Relaxed crystal structures

CePO (Cmce), relaxed in r2SCAN+rVV10:
{"group": "Cmce", "cell": {"a": 12.836, "b": 5.696, "c": 5.699}, "sites": [["Ce", "8d", 0.1554, 0, 0], ["P", "8f", 0, 0.1348, 0.3645], ["O", "8e", 0.25, 0.2579, 0.25]]}

MnThO (P4/nmm), relaxed in r2SCAN+rVV10:
{"group": "P4/nmm", "origin": 2, "cell": {"a": 3.8, "c": 8.405}, "sites": [["Th", "2c", 0.25, 0.25, 0.1647], ["Mn", "2c", 0.75, -0.25, 0.4432], ["O", "2a", 0.75, 0.25, 0]]}

MnThO (P21/m), no spin, relaxed in r2SCAN+rVV10:
{"group": "P2_1/m", "cell": {"a": 3.715, "b": 3.862, "c": 7.39, "beta": 105.08}, "sites": [["Th", "2e", 0.3527, 0.25, 0.1981], ["Mn", "2e", 0.9403, 0.25, 0.5449], ["O", "2e", 0.746, 0.25, -0.0039]]}

MgTiO (P3m1), relaxed in r2SCAN+rVV10:
{"group": "P3m1", "cell": {"a": 2.954, "c": 9.796}, "sites": [["Ti", "1a", 0, 0, 0], ["O", "1b", "1/3", "2/3", 0.1412], ["Mg", "1c", "2/3", "1/3", 0.2638], ["O", "1a", 0, 0, 0.3861], ["Mg", "1b", "1/3", "2/3", 0.5158], ["Ti", "1c", "2/3", "1/3", 0.7799]]}

KNiO (C2/m), relaxed in r2SCAN+rVV10:
{"group": "C2/m", "cell": {"a": 9.268, "b": 4.667, "c": 6.296, "beta": 114.78}, "sites": [["K", "4i", 0.1, 0, 0.323], ["Ni", "4e", 0.25, 0.25, 0], ["O", "4i", 0.7625, 0, 0.2204]]}

ZrOTe (P4/nmm), relaxed in r2SCAN:
{"group": "P4/nmm", "origin": 2, "cell": {"a": 3.656, "c": 9.297}, "sites": [["Zr", "2c", 0.25, 0.25, 0.1289], ["Te", "2c", 0.25, 0.25, 0.6916], ["O", "2a", 0.75, 0.25, 0]]}

NbOTe (P4/nmm), relaxed in r2SCAN+rVV10:
{"group": "P4/nmm", "origin": 2, "cell": {"a": 3.551, "c": 8.884}, "sites": [["Nb", "2c", 0.25, 0.25, 0.1321], ["Te", "2c", 0.25, 0.25, 0.6854], ["O", "2a", 0.75, 0.25, 0]]}

MoOTe (P4/nmm), relaxed in r2SCAN+rVV10:
{"group": "P4/nmm", "origin": 2, "cell": {"a": 3.431, "c": 8.867}, "sites": [["Mo", "2c", 0.25, 0.25, 0.1346], ["Te", "2c", 0.25, 0.25, 0.6873], ["O", "2a", 0.75, 0.25, 0]]}

NbSbO (P4/nmm), relaxed in r2SCAN:
{"group": "P4/nmm", "origin": 2, "cell": {"a": 3.461, "c": 9.533}, "sites": [["Nb", "2c", 0.25, 0.25, 0.1255], ["Sb", "2c", 0.25, 0.25, 0.6781], ["O", "2a", 0.75, 0.25, 0]]}

ZrOTe (Cmcm), relaxed in r2SCAN+rVV10:
{"group": "Cmcm", "cell": {"a": 3.642, "b": 18.92, "c": 3.646}, "sites": [["Zr", "4c", 0, 0.1867, 0.25], ["Te", "4c", 0, 0.4014, 0.25], ["O", "4c", 0, 0.75, 0.25]]}

NbOTe (Pmmn), relaxed in r2SCAN+rVV10:
{"group": "Pmmn", "origin": 2, "cell": {"a": 3.775, "b": 3.363, "c": 9.901}, "sites": [["Nb", "2b", 0.25, 0.75, 0.1247], ["Te", "2a", 0.25, 0.25, 0.3342], ["O", "2a", 0.25, 0.25, 0.9413]]}
